Relaxed crystal structures

Ge5Te2 (P-3m1), relaxed in r2SCAN+rVV10:
{"group": "P-3m1", "cell": {"a": 4.105, "c": 12.574}, "sites": [["Ge", "1a", 0, 0, 0], ["Te", "2d", "1/3", "2/3", 0.1345], ["Ge", "2d", "1/3", "2/3", 0.3419], ["Ge", "2c", 0, 0, 0.4021]]}

Ge7Se3 (Amm2), relaxed in r2SCAN+rVV10:
{"group": "Amm2", "cell": {"a": 3.829, "b": 31.053, "c": 4.066}, "sites": [["Ge", "2a", 0, 0, 0.05], ["Se", "2b", 0.5, 0, 0.443], ["Se", "4d", 0, 0.0884, -0.1867], ["Ge", "4e", 0.5, 0.1358, -0.107], ["Ge", "4e", 0.5, 0.1803, 0.3939], ["Ge", "4d", 0, 0.2276, 0.371]]}

Ge9Se2 (P-3m1), relaxed in r2SCAN+rVV10:
{"group": "P-3m1", "cell": {"a": 4.029, "c": 18.309}, "sites": [["Ge", "1a", 0, 0, 0], ["Se", "2d", "1/3", "2/3", 0.0829], ["Ge", "2d", "1/3", "2/3", 0.2125], ["Ge", "2d", "2/3", "1/3", 0.2551], ["Ge", "2d", "2/3", "1/3", 0.389], ["Ge", "2c", 0, 0, 0.4331]]}

Ge15Se2 (P-3m1), relaxed in r2SCAN+rVV10:
{"group": "P-3m1", "cell": {"a": 4.018, "c": 28.103}, "sites": [["Ge", "1a", 0, 0, 0], ["Se", "2d", "1/3", "2/3", 0.0542], ["Ge", "2d", "1/3", "2/3", 0.1386], ["Ge", "2d", "2/3", "1/3", 0.1665], ["Ge", "2d", "2/3", "1/3", 0.2537], ["Ge", "2c", 0, 0, 0.2826], ["Ge", "2c", 0, 0, 0.3697], ["Ge", "2d", "1/3", "2/3", 0.3985], ["Ge", "2d", "1/3", "2/3", 0.4856]]}

Ge17Se2 (P-3m1), relaxed in r2SCAN+rVV10:
{"group": "P-3m1", "cell": {"a": 4.014, "c": 31.351}, "sites": [["Ge", "1a", 0, 0, 0], ["Se", "2d", "1/3", "2/3", 0.0484], ["Ge", "2d", "1/3", "2/3", 0.124], ["Ge", "2c", 0, 0, 0.149], ["Ge", "2c", 0, 0, 0.2273], ["Ge", "2d", "2/3", "1/3", 0.2531], ["Ge", "2d", "2/3", "1/3", 0.3312], ["Ge", "2d", "1/3", "2/3", 0.357], ["Ge", "2d", "1/3", "2/3", 0.4351], ["Ge", "2c", 0, 0, 0.4609]]}

Ge17Se2 (R-3m), relaxed in r2SCAN+rVV10:
{"group": "R-3m", "cell": {"a": 4.016, "c": 94.088}, "sites": [["Ge", "3a", 0, 0, 0], ["Se", "6c", 0, 0, 0.6829], ["Ge", "6c", 0, 0, 0.7081], ["Ge", "6c", 0, 0, 0.3831], ["Ge", "6c", 0, 0, 0.4091], ["Ge", "6c", 0, 0, 0.0844], ["Ge", "6c", 0, 0, 0.1104], ["Ge", "6c", 0, 0, 0.7857], ["Ge", "6c", 0, 0, 0.8117], ["Ge", "6c", 0, 0, 0.487]]}

Ge17Se2 (R-3m), relaxed in PBEsol:
{"group": "R-3m", "cell": {"a": 4.03, "c": 94.173}, "sites": [["Ge", "3a", 0, 0, 0], ["Se", "6c", 0, 0, 0.6824], ["Ge", "6c", 0, 0, 0.7077], ["Ge", "6c", 0, 0, 0.3828], ["Ge", "6c", 0, 0, 0.4089], ["Ge", "6c", 0, 0, 0.0842], ["Ge", "6c", 0, 0, 0.1103], ["Ge", "6c", 0, 0, 0.7856], ["Ge", "6c", 0, 0, 0.8117], ["Ge", "6c", 0, 0, 0.4869]]}

Ge17Te2 (R-3m), relaxed in r2SCAN+rVV10:
{"group": "R-3m", "cell": {"a": 4.03, "c": 96.75}, "sites": [["Ge", "3a", 0, 0, 0], ["Te", "6c", 0, 0, 0.6845], ["Ge", "6c", 0, 0, 0.7115], ["Ge", "6c", 0, 0, 0.3863], ["Ge", "6c", 0, 0, 0.4117], ["Ge", "6c", 0, 0, 0.0867], ["Ge", "6c", 0, 0, 0.112], ["Ge", "6c", 0, 0, 0.787], ["Ge", "6c", 0, 0, 0.8123], ["Ge", "6c", 0, 0, 0.4873]]}

Ge26Te3Se (Pm), relaxed in r2SCAN+rVV10:
{"group": "Pm", "cell": {"a": 6.963, "b": 4.019, "c": 26.009, "beta": 95.08}, "sites": [["Ge", "1a", 0.99, 0, 0], ["Ge", "1b", 0.4996, 0.5, 0.9445], ["Te", "1a", 0.3533, 0, 0.0419], ["Te", "1b", 0.8136, 0.5, 0.0513], ["Ge", "1a", 0.3829, 0, 0.1428], ["Ge", "1b", 0.8903, 0.5, 0.1509], ["Ge", "1a", 0.7251, 0, 0.1779], ["Ge", "1b", 0.2351, 0.5, 0.1769], ["Ge", "1a", 0.7535, 0, 0.2726], ["Ge", "1b", 0.2589, 0.5, 0.2717], ["Ge", "1a", 0.0995, 0, 0.3023], ["Ge", "1b", 0.6002, 0.5, 0.3045], ["Ge", "1a", 0.1313, 0, 0.3973], ["Ge", "1b", 0.6315, 0.5, 0.3988], ["Ge", "1a", 0.4742, 0, 0.4294], ["Ge", "1b", 0.9758, 0.5, 0.429], ["Ge", "1a", 0.5055, 0, 0.5239], ["Ge", "1b", 0.0068, 0.5, 0.5237], ["Ge", "1a", 0.8496, 0, 0.5546], ["Ge", "1b", 0.35, 0.5, 0.5553], ["Ge", "1a", 0.8808, 0, 0.6492], ["Ge", "1b", 0.3817, 0.5, 0.65], ["Ge", "1a", 0.2239, 0, 0.6807], ["Ge", "1b", 0.7259, 0.5, 0.6811], ["Ge", "1a", 0.2485, 0, 0.7752], ["Ge", "1b", 0.7556, 0.5, 0.7759], ["Ge", "1a", 0.5919, 0, 0.804], ["Ge", "1b", 0.0991, 0.5, 0.8079], ["Se", "1a", 0.651, 0, 0.8965], ["Te", "1b", 0.1283, 0.5, 0.9081]]}

Ge17Se2 (P21/m), relaxed in r2SCAN+rVV10:
{"group": "P2_1/m", "cell": {"a": 6.946, "b": 4.009, "c": 31.515, "beta": 89.94}, "sites": [["Ge", "2e", 0.2595, 0.25, 0.0111], ["Se", "2e", 0.5884, 0.25, 0.0488], ["Ge", "2e", 0.5831, 0.25, 0.1242], ["Ge", "2e", 0.2528, 0.25, 0.1512], ["Ge", "2e", 0.252, 0.25, 0.2289], ["Ge", "2e", 0.9169, 0.25, 0.2538], ["Ge", "2e", 0.917, 0.25, 0.3316], ["Ge", "2e", 0.5843, 0.25, 0.3578], ["Ge", "2e", 0.5839, 0.25, 0.4355], ["Ge", "2e", 0.25, 0.25, 0.461], ["Ge", "2e", 0.2497, 0.25, 0.5387], ["Ge", "2e", 0.9167, 0.25, 0.5648], ["Ge", "2e", 0.9166, 0.25, 0.6425], ["Ge", "2e", 0.5824, 0.25, 0.6678], ["Ge", "2e", 0.5818, 0.25, 0.7454], ["Ge", "2e", 0.25, 0.25, 0.7722], ["Ge", "2e", 0.2507, 0.25, 0.8502], ["Ge", "2e", 0.9143, 0.25, 0.8731], ["Se", "2e", 0.9192, 0.25, 0.9484]]}

Ge17Se2 (P-4m2), relaxed in r2SCAN+rVV10:
{"group": "P-4m2", "cell": {"a": 3.97, "c": 28.097}, "sites": [["Ge", "1a", 0, 0, 0], ["Ge", "2g", 0, 0.5, 0.0506], ["Ge", "2f", 0.5, 0.5, 0.1012], ["Ge", "2g", 0, 0.5, 0.8482], ["Ge", "2e", 0, 0, 0.2025], ["Ge", "2g", 0, 0.5, 0.253], ["Ge", "2f", 0.5, 0.5, 0.3039], ["Ge", "2g", 0, 0.5, 0.6457], ["Ge", "2e", 0, 0, 0.4044], ["Se", "2g", 0, 0.5, 0.4553]]}
